Relaxed structures from a DFT study of Os on Mo's site at the top of the slip by 1/2[1-11] on (110) in Mo (Im-3m)

They can include metastable forms and reference structures, such as a clean host or a free molecule. Learned potentials proposed many of the starting structures, and made any amorphous part.

A guest at one site (Mo119Os), relaxed in r2SCAN with the slip held:
120
Lattice="7.2765 -5.1453 0 1.8191 10.2905 0 0.4548 -1.2863 22.4573" pbc="T T T"
Mo 5.457 -3.859 1.028
Mo 1.819 -1.287 1.028
Mo 4.549 -1.286 1.026
Mo 7.275 -1.287 1.029
Mo 0.91 1.287 1.027
Mo 3.638 1.285 1.028
Mo 6.367 1.287 1.024
Mo 2.729 3.86 1.026
Mo 5.457 3.858 1.032
Mo 8.186 3.859 1.027
Mo 1.819 6.431 1.031
Mo 4.548 6.432 1.026
Mo 7.277 -5.145 3.255
Mo 3.639 -2.573 3.258
Mo 6.365 -2.572 3.257
Mo 2.731 0 3.257
Mo 5.457 0 3.258
Mo 8.185 0.001 3.253
Mo 1.819 2.572 3.255
Mo 4.55 2.572 3.252
Mo 7.277 2.573 3.26
Mo 3.636 5.144 3.259
Mo 6.365 5.146 3.252
Mo 2.73 7.718 3.253
Mo 5.457 -3.858 5.492
Mo 1.816 -1.288 5.489
Mo 4.549 -1.286 5.498
Mo 7.279 -1.286 5.489
Mo 0.911 1.287 5.487
Mo 3.638 1.284 5.492
Mo 6.366 1.285 5.487
Mo 2.733 3.865 5.475
Mo 5.457 3.858 5.487
Mo 8.182 3.854 5.474
Mo 1.819 6.432 5.49
Mo 4.549 6.434 5.487
Mo 7.266 -5.151 7.705
Mo 3.63 -2.57 7.722
Mo 6.374 -2.577 7.713
Mo 2.722 0.003 7.715
Mo 5.467 -0.002 7.722
Mo 8.189 -0.007 7.713
Mo 1.829 2.578 7.704
Mo 4.547 2.571 7.709
Mo 7.278 2.577 7.712
Mo 3.637 5.141 7.711
Mo 6.366 5.147 7.709
Mo 2.724 7.725 7.713
Os 0.909 1.288 9.821
Mo 5.436 -3.854 9.929
Mo 4.551 -1.285 9.919
Mo 3.658 1.275 9.931
Mo 6.396 1.3 9.928
Mo 2.707 3.808 9.933
Mo 5.455 3.859 9.928
Mo 8.209 3.914 9.934
Mo 1.819 6.433 9.926
Mo 4.521 6.422 9.928
Mo 1.811 -1.272 9.963
Mo 7.284 -1.307 9.963
Mo 6.838 -3.835 12.274
Mo 2.255 1.263 12.275
Mo 3.183 -1.275 12.355
Mo 5.914 -1.295 12.359
Mo 4.998 1.302 12.354
Mo 7.722 1.278 12.359
Mo 1.374 3.895 12.39
Mo 4.087 3.856 12.354
Mo 6.83 3.859 12.353
Mo 3.193 6.439 12.357
Mo 5.917 6.418 12.356
Mo 2.264 8.967 12.391
Mo 1.358 0.01 14.549
Mo 5.011 -2.58 14.562
Mo 7.737 -2.583 14.551
Mo 4.084 0.008 14.563
Mo 6.814 0.004 14.583
Mo 3.183 2.572 14.57
Mo 5.909 2.573 14.575
Mo 8.642 2.572 14.579
Mo 2.274 5.146 14.58
Mo 5.006 5.144 14.573
Mo 7.731 5.146 14.571
Mo 4.101 7.714 14.583
Mo 6.825 -3.859 16.789
Mo 3.184 -1.283 16.787
Mo 5.911 -1.289 16.789
Mo 2.271 1.285 16.79
Mo 5.001 1.288 16.796
Mo 7.73 1.285 16.798
Mo 1.363 3.859 16.794
Mo 4.091 3.858 16.796
Mo 6.823 3.86 16.795
Mo 3.186 6.433 16.797
Mo 5.913 6.43 16.797
Mo 2.275 9.003 16.796
Mo 5.003 -2.571 19.024
Mo 7.73 -2.574 19.025
Mo 1.366 0.001 19.024
Mo 4.092 -0.001 19.025
Mo 6.822 0 19.024
Mo 3.183 2.573 19.023
Mo 5.911 2.572 19.027
Mo 8.641 2.574 19.025
Mo 2.273 5.144 19.027
Mo 5.004 5.146 19.025
Mo 7.732 5.145 19.025
Mo 4.093 7.717 19.026
Mo 6.823 -3.858 21.253
Mo 3.184 -1.286 21.253
Mo 5.911 -1.287 21.255
Mo 2.273 1.286 21.255
Mo 5.002 1.286 21.251
Mo 7.73 1.285 21.256
Mo 1.365 3.86 21.252
Mo 4.092 3.858 21.256
Mo 6.823 3.86 21.254
Mo 3.184 6.433 21.253
Mo 5.912 6.431 21.253
Mo 2.274 9.004 21.254

A guest at one site (Mo119Os), relaxed in r2SCAN with the slip held:
120
Lattice="7.2765 -5.1453 0 1.8191 10.2905 0 0.4548 -1.2863 22.4573" pbc="T T T"
Mo 5.456 -3.858 1.031
Mo 1.821 -1.288 1.03
Mo 4.548 -1.287 1.029
Mo 7.275 -1.286 1.025
Mo 0.908 1.286 1.028
Mo 3.638 1.285 1.026
Mo 6.367 1.287 1.029
Mo 2.729 3.858 1.029
Mo 5.457 3.86 1.026
Mo 8.187 3.86 1.028
Mo 1.82 6.431 1.026
Mo 4.548 6.432 1.028
Mo 1.82 2.574 3.247
Mo 7.275 2.571 3.247
Mo 7.277 -5.146 3.258
Mo 3.638 -2.573 3.272
Mo 6.366 -2.572 3.256
Mo 2.728 0 3.256
Mo 5.457 0 3.255
Mo 8.186 0 3.255
Mo 4.548 2.573 3.256
Mo 3.639 5.145 3.255
Mo 6.368 5.145 3.256
Mo 2.73 7.717 3.256
Mo 5.472 -3.871 5.503
Mo 1.804 -1.274 5.503
Mo 4.547 -1.285 5.491
Mo 7.275 -1.289 5.484
Mo 0.913 1.294 5.476
Mo 3.634 1.286 5.484
Mo 6.368 1.287 5.484
Mo 2.728 3.858 5.484
Mo 5.462 3.859 5.485
Mo 8.183 3.852 5.476
Mo 1.82 6.434 5.484
Mo 4.549 6.43 5.491
Os 7.276 -5.145 7.712
Mo 3.638 -2.573 7.701
Mo 6.361 -2.561 7.705
Mo 2.736 0.001 7.712
Mo 5.469 0.012 7.706
Mo 8.186 0 7.705
Mo 1.8 2.551 7.703
Mo 4.548 2.573 7.705
Mo 7.295 2.594 7.703
Mo 3.627 5.132 7.705
Mo 6.36 5.144 7.713
Mo 2.735 7.707 7.705
Mo 5.472 -3.875 9.889
Mo 1.805 -1.272 9.89
Mo 4.538 -1.287 9.929
Mo 7.276 -1.285 9.928
Mo 0.906 1.322 9.934
Mo 3.632 1.286 9.926
Mo 6.364 1.289 9.923
Mo 8.189 3.824 9.935
Mo 2.732 3.857 9.924
Mo 5.463 3.858 9.927
Mo 1.82 6.43 9.927
Mo 4.558 6.432 9.928
Mo 6.826 -3.854 12.332
Mo 3.178 -1.294 12.338
Mo 5.918 6.441 12.337
Mo 2.268 8.999 12.333
Mo 5.915 -1.279 12.358
Mo 2.278 1.277 12.364
Mo 4.999 1.285 12.357
Mo 7.73 1.29 12.351
Mo 1.365 3.855 12.353
Mo 4.096 3.86 12.358
Mo 6.818 3.868 12.365
Mo 3.182 6.424 12.356
Mo 5.003 -2.574 14.568
Mo 7.732 -2.572 14.573
Mo 1.365 0 14.57
Mo 4.095 -0.001 14.576
Mo 6.823 0 14.574
Mo 3.184 2.573 14.576
Mo 5.912 2.572 14.576
Mo 8.642 2.573 14.574
Mo 2.272 5.146 14.574
Mo 5 5.146 14.576
Mo 7.731 5.146 14.57
Mo 4.093 7.718 14.568
Mo 6.822 -3.859 16.795
Mo 3.183 -1.287 16.793
Mo 5.912 -1.287 16.796
Mo 2.274 1.285 16.795
Mo 5.003 1.287 16.796
Mo 7.732 1.287 16.797
Mo 1.364 3.858 16.796
Mo 4.093 3.859 16.797
Mo 6.822 3.86 16.795
Mo 3.183 6.432 16.797
Mo 5.912 6.433 16.793
Mo 2.274 9.004 16.794
Mo 5.002 -2.572 19.027
Mo 7.731 -2.573 19.026
Mo 1.365 -0.001 19.026
Mo 4.093 0 19.026
Mo 6.822 0 19.026
Mo 3.183 2.573 19.027
Mo 5.912 2.573 19.028
Mo 8.64 2.573 19.026
Mo 2.274 5.145 19.027
Mo 5.003 5.145 19.026
Mo 7.731 5.146 19.026
Mo 4.093 7.718 19.026
Mo 6.821 -3.86 21.255
Mo 3.183 -1.286 21.256
Mo 5.911 -1.287 21.254
Mo 2.274 1.287 21.253
Mo 5.003 1.286 21.255
Mo 7.731 1.286 21.255
Mo 1.364 3.859 21.256
Mo 4.093 3.859 21.255
Mo 6.822 3.859 21.255
Mo 3.184 6.432 21.255
Mo 5.912 6.431 21.255
Mo 2.274 9.004 21.255

A guest at one site (Mo119Os), relaxed in r2SCAN with the slip held:
120
Lattice="7.2765 -5.1453 0 1.8191 10.2905 0 0.4548 -1.2863 22.4573" pbc="T T T"
Mo 5.458 -3.86 1.03
Mo 1.818 -1.285 1.03
Mo 4.548 -1.286 1.045
Mo 7.277 -1.287 1.03
Mo 0.91 1.287 1.03
Mo 3.637 1.286 1.03
Mo 6.367 1.285 1.027
Mo 2.73 3.861 1.02
Mo 5.457 3.859 1.029
Mo 8.185 3.857 1.02
Mo 1.819 6.431 1.028
Mo 4.548 6.433 1.027
Mo 7.273 -5.151 3.247
Mo 1.822 2.578 3.247
Mo 3.638 -2.573 3.259
Mo 6.381 -2.583 3.271
Mo 2.715 0.011 3.271
Mo 5.458 0.001 3.259
Mo 8.186 -0.003 3.254
Mo 4.546 2.572 3.254
Mo 7.278 2.574 3.254
Mo 3.637 5.144 3.254
Mo 6.369 5.147 3.254
Mo 2.729 7.721 3.254
Mo 5.447 -3.859 5.486
Mo 1.823 -1.297 5.482
Mo 4.548 -1.286 5.482
Mo 7.273 -1.277 5.483
Os 0.911 1.286 5.486
Mo 3.647 1.286 5.486
Mo 6.378 1.301 5.483
Mo 2.713 3.838 5.481
Mo 5.457 3.859 5.484
Mo 8.202 3.881 5.481
Mo 1.819 6.431 5.484
Mo 4.537 6.417 5.483
Mo 7.278 -5.152 7.715
Mo 3.64 -2.575 7.699
Mo 6.382 -2.583 7.683
Mo 2.714 0.01 7.683
Mo 5.456 0.002 7.699
Mo 8.189 -0.004 7.704
Mo 1.818 2.58 7.715
Mo 4.544 2.573 7.701
Mo 7.278 2.575 7.705
Mo 3.636 5.142 7.705
Mo 6.37 5.145 7.702
Mo 2.726 7.722 7.704
Mo 5.463 -3.862 9.92
Mo 1.825 -1.291 9.924
Mo 4.548 -1.286 9.897
Mo 7.27 -1.283 9.924
Mo 0.91 1.286 9.915
Mo 3.633 1.288 9.921
Mo 6.365 1.287 9.922
Mo 2.734 3.858 9.938
Mo 5.457 3.859 9.923
Mo 8.181 3.862 9.937
Mo 1.819 6.431 9.923
Mo 4.551 6.432 9.923
Mo 6.821 -3.859 12.347
Mo 3.186 -1.284 12.345
Mo 5.91 -1.289 12.347
Mo 2.275 1.287 12.349
Mo 5.004 1.286 12.351
Mo 7.732 1.284 12.353
Mo 1.361 3.856 12.36
Mo 4.091 3.863 12.355
Mo 6.824 3.854 12.354
Mo 3.183 6.434 12.353
Mo 5.91 6.432 12.351
Mo 2.277 9.006 12.36
Mo 5.003 -2.573 14.572
Mo 7.73 -2.574 14.574
Mo 1.366 0.001 14.572
Mo 4.093 0 14.572
Mo 6.82 0.001 14.575
Mo 3.184 2.572 14.575
Mo 5.912 2.573 14.574
Mo 8.641 2.573 14.576
Mo 2.273 5.145 14.575
Mo 5.003 5.145 14.574
Mo 7.731 5.146 14.574
Mo 4.094 7.717 14.575
Mo 6.822 -3.859 16.796
Mo 3.184 -1.286 16.796
Mo 5.911 -1.286 16.797
Mo 2.274 1.286 16.796
Mo 5.003 1.286 16.797
Mo 7.731 1.286 16.796
Mo 1.364 3.859 16.796
Mo 4.093 3.859 16.796
Mo 6.821 3.859 16.797
Mo 3.184 6.432 16.797
Mo 5.913 6.432 16.797
Mo 2.274 9.004 16.797
Mo 5.003 -2.572 19.028
Mo 7.731 -2.573 19.029
Mo 1.365 0 19.028
Mo 4.092 -0.001 19.029
Mo 6.821 0 19.027
Mo 3.184 2.573 19.026
Mo 5.912 2.573 19.028
Mo 8.641 2.573 19.027
Mo 2.274 5.145 19.028
Mo 5.003 5.146 19.028
Mo 7.731 5.146 19.028
Mo 4.093 7.717 19.028
Mo 6.82 -3.858 21.258
Mo 3.186 -1.287 21.258
Mo 5.912 -1.287 21.257
Mo 2.273 1.286 21.256
Mo 5.003 1.286 21.253
Mo 7.732 1.287 21.257
Mo 1.364 3.859 21.254
Mo 4.093 3.858 21.257
Mo 6.822 3.86 21.254
Mo 3.185 6.432 21.254
Mo 5.912 6.432 21.257
Mo 2.274 9.005 21.256

A guest at one site (Mo119Os), relaxed in r2SCAN with the slip held:
120
Lattice="7.2765 -5.1453 0 1.8191 10.2905 0 0.4548 -1.2863 22.4573" pbc="T T T"
Mo 5.471 -3.87 1.046
Mo 1.805 -1.276 1.046
Mo 4.549 -1.286 1.032
Mo 7.276 -1.29 1.028
Mo 0.914 1.291 1.02
Mo 3.635 1.285 1.028
Mo 6.369 1.289 1.027
Mo 2.727 3.857 1.027
Mo 5.46 3.86 1.028
Mo 8.183 3.854 1.02
Mo 1.819 6.435 1.028
Mo 4.547 6.432 1.031
Os 7.275 -5.145 3.252
Mo 3.638 -2.573 3.253
Mo 6.363 -2.563 3.253
Mo 2.742 -0.001 3.253
Mo 5.469 0.016 3.253
Mo 8.186 0.001 3.253
Mo 1.803 2.548 3.253
Mo 4.548 2.573 3.253
Mo 7.293 2.597 3.253
Mo 3.626 5.129 3.253
Mo 6.354 5.146 3.252
Mo 2.733 7.708 3.253
Mo 5.471 -3.869 5.464
Mo 1.805 -1.276 5.463
Mo 4.549 -1.286 5.477
Mo 7.277 -1.29 5.481
Mo 0.912 1.291 5.492
Mo 3.636 1.285 5.481
Mo 6.369 1.289 5.482
Mo 2.727 3.857 5.482
Mo 5.46 3.86 5.481
Mo 8.183 3.854 5.492
Mo 1.819 6.435 5.481
Mo 4.547 6.431 5.477
Mo 7.277 -5.146 7.699
Mo 3.638 -2.573 7.685
Mo 6.366 -2.573 7.701
Mo 2.729 0 7.701
Mo 5.457 -0.001 7.701
Mo 8.186 0 7.703
Mo 1.822 2.574 7.71
Mo 4.548 2.573 7.703
Mo 7.274 2.571 7.71
Mo 3.639 5.147 7.701
Mo 6.367 5.146 7.701
Mo 2.729 7.718 7.701
Mo 5.455 -3.858 9.92
Mo 1.821 -1.287 9.92
Mo 4.547 -1.287 9.922
Mo 7.277 -1.287 9.925
Mo 0.908 1.284 9.923
Mo 3.639 1.283 9.925
Mo 6.368 1.287 9.921
Mo 2.727 3.858 9.921
Mo 5.456 3.862 9.925
Mo 8.188 3.861 9.922
Mo 1.82 6.433 9.925
Mo 4.549 6.432 9.922
Mo 6.821 -3.856 12.354
Mo 3.183 -1.285 12.353
Mo 5.91 -1.286 12.353
Mo 2.273 1.287 12.354
Mo 5.002 1.287 12.353
Mo 7.731 1.285 12.352
Mo 1.365 3.86 12.352
Mo 4.094 3.858 12.353
Mo 6.822 3.858 12.354
Mo 3.185 6.432 12.354
Mo 5.912 6.43 12.353
Mo 2.274 9.003 12.353
Mo 5.002 -2.572 14.575
Mo 7.73 -2.572 14.575
Mo 1.364 0 14.575
Mo 4.093 0 14.575
Mo 6.822 0 14.574
Mo 3.183 2.573 14.575
Mo 5.913 2.573 14.576
Mo 8.642 2.572 14.575
Mo 2.275 5.145 14.575
Mo 5.003 5.145 14.576
Mo 7.731 5.145 14.574
Mo 4.094 7.718 14.575
Mo 6.821 -3.859 16.799
Mo 3.183 -1.287 16.799
Mo 5.911 -1.286 16.797
Mo 2.274 1.287 16.797
Mo 5.003 1.286 16.798
Mo 7.731 1.286 16.797
Mo 1.364 3.859 16.798
Mo 4.094 3.859 16.798
Mo 6.822 3.859 16.798
Mo 3.184 6.432 16.798
Mo 5.912 6.432 16.798
Mo 2.274 9.004 16.798
Mo 5.003 -2.573 19.03
Mo 7.73 -2.572 19.027
Mo 1.363 -0.001 19.029
Mo 4.093 -0.001 19.027
Mo 6.822 0.001 19.03
Mo 3.183 2.572 19.03
Mo 5.912 2.574 19.027
Mo 8.642 2.574 19.029
Mo 2.275 5.145 19.027
Mo 5.003 5.145 19.03
Mo 7.73 5.146 19.031
Mo 4.095 7.717 19.031
Mo 2.275 1.288 21.248
Mo 7.73 1.284 21.248
Mo 6.822 -3.859 21.258
Mo 3.183 -1.286 21.258
Mo 5.912 -1.287 21.257
Mo 5.002 1.286 21.256
Mo 1.364 3.859 21.256
Mo 4.093 3.86 21.257
Mo 6.823 3.859 21.258
Mo 3.183 6.432 21.258
Mo 5.912 6.432 21.273
Mo 2.274 9.004 21.259

A guest at one site (Mo119Os), relaxed in r2SCAN with the slip held:
120
Lattice="7.2765 -5.1453 0 1.8191 10.2905 0 0.4548 -1.2863 22.4573" pbc="T T T"
Mo 5.444 -3.858 1.026
Mo 1.823 -1.296 1.026
Mo 4.548 -1.286 1.026
Mo 7.272 -1.277 1.026
Os 0.91 1.286 1.027
Mo 3.651 1.285 1.025
Mo 6.378 1.302 1.026
Mo 2.713 3.835 1.026
Mo 5.457 3.859 1.026
Mo 8.202 3.883 1.026
Mo 1.819 6.431 1.026
Mo 4.537 6.416 1.026
Mo 3.637 -2.573 3.247
Mo 6.382 -2.583 3.234
Mo 2.714 0.01 3.234
Mo 5.458 0 3.247
Mo 7.273 -5.15 3.259
Mo 8.187 -0.003 3.251
Mo 1.822 2.578 3.259
Mo 4.545 2.572 3.251
Mo 7.278 2.574 3.252
Mo 3.636 5.143 3.252
Mo 6.37 5.146 3.251
Mo 2.729 7.721 3.25
Mo 5.458 -3.859 5.478
Mo 1.818 -1.286 5.479
Mo 4.548 -1.286 5.465
Mo 7.277 -1.287 5.479
Mo 0.91 1.287 5.479
Mo 3.638 1.286 5.478
Mo 6.366 1.285 5.48
Mo 2.731 3.861 5.488
Mo 5.457 3.859 5.48
Mo 8.184 3.857 5.488
Mo 1.819 6.431 5.481
Mo 4.549 6.433 5.48
Mo 7.277 -5.145 7.702
Mo 3.638 -2.572 7.701
Mo 6.365 -2.571 7.7
Mo 2.73 -0.001 7.7
Mo 5.457 0 7.701
Mo 8.185 0 7.704
Mo 1.819 2.572 7.702
Mo 4.548 2.572 7.704
Mo 7.277 2.573 7.702
Mo 3.638 5.145 7.701
Mo 6.367 5.146 7.704
Mo 2.729 7.718 7.704
Mo 5.457 -3.858 9.923
Mo 1.82 -1.286 9.923
Mo 4.548 -1.287 9.924
Mo 7.276 -1.287 9.924
Mo 0.91 1.286 9.924
Mo 3.639 1.285 9.923
Mo 6.367 1.287 9.924
Mo 2.729 3.858 9.925
Mo 5.458 3.859 9.923
Mo 8.186 3.859 9.926
Mo 1.819 6.431 9.922
Mo 4.547 6.432 9.924
Mo 6.821 -3.859 12.355
Mo 3.183 -1.286 12.354
Mo 5.912 -1.286 12.355
Mo 2.273 1.287 12.355
Mo 5.002 1.286 12.354
Mo 7.732 1.287 12.354
Mo 1.364 3.86 12.355
Mo 4.093 3.858 12.354
Mo 6.821 3.858 12.355
Mo 3.184 6.431 12.355
Mo 5.913 6.431 12.355
Mo 2.274 9.004 12.355
Mo 5.002 -2.572 14.577
Mo 7.731 -2.573 14.577
Mo 1.365 0 14.576
Mo 4.093 -0.001 14.577
Mo 6.821 0 14.576
Mo 3.184 2.573 14.576
Mo 5.912 2.573 14.576
Mo 8.641 2.572 14.576
Mo 2.274 5.145 14.576
Mo 5.003 5.145 14.577
Mo 7.731 5.146 14.577
Mo 4.094 7.718 14.576
Mo 6.821 -3.858 16.801
Mo 3.185 -1.287 16.801
Mo 5.912 -1.287 16.8
Mo 2.273 1.286 16.799
Mo 5.003 1.286 16.798
Mo 7.732 1.287 16.8
Mo 1.363 3.859 16.797
Mo 4.093 3.858 16.8
Mo 6.821 3.86 16.798
Mo 3.185 6.432 16.798
Mo 5.912 6.432 16.8
Mo 2.274 9.005 16.799
Mo 5.003 -2.573 19.045
Mo 7.732 -2.573 19.03
Mo 1.364 0 19.032
Mo 4.093 0 19.031
Mo 6.822 0 19.029
Mo 3.184 2.574 19.022
Mo 5.912 2.572 19.029
Mo 8.64 2.572 19.022
Mo 2.274 5.145 19.029
Mo 5.003 5.145 19.029
Mo 7.732 5.145 19.03
Mo 4.093 7.718 19.031
Mo 2.278 1.292 21.246
Mo 2.27 8.999 21.246
Mo 6.836 -3.869 21.273
Mo 3.169 -1.276 21.274
Mo 5.913 -1.286 21.259
Mo 4.999 1.286 21.256
Mo 7.732 1.288 21.255
Mo 1.364 3.856 21.256
Mo 4.092 3.857 21.255
Mo 6.825 3.86 21.256
Mo 3.183 6.435 21.256
Mo 5.912 6.431 21.26
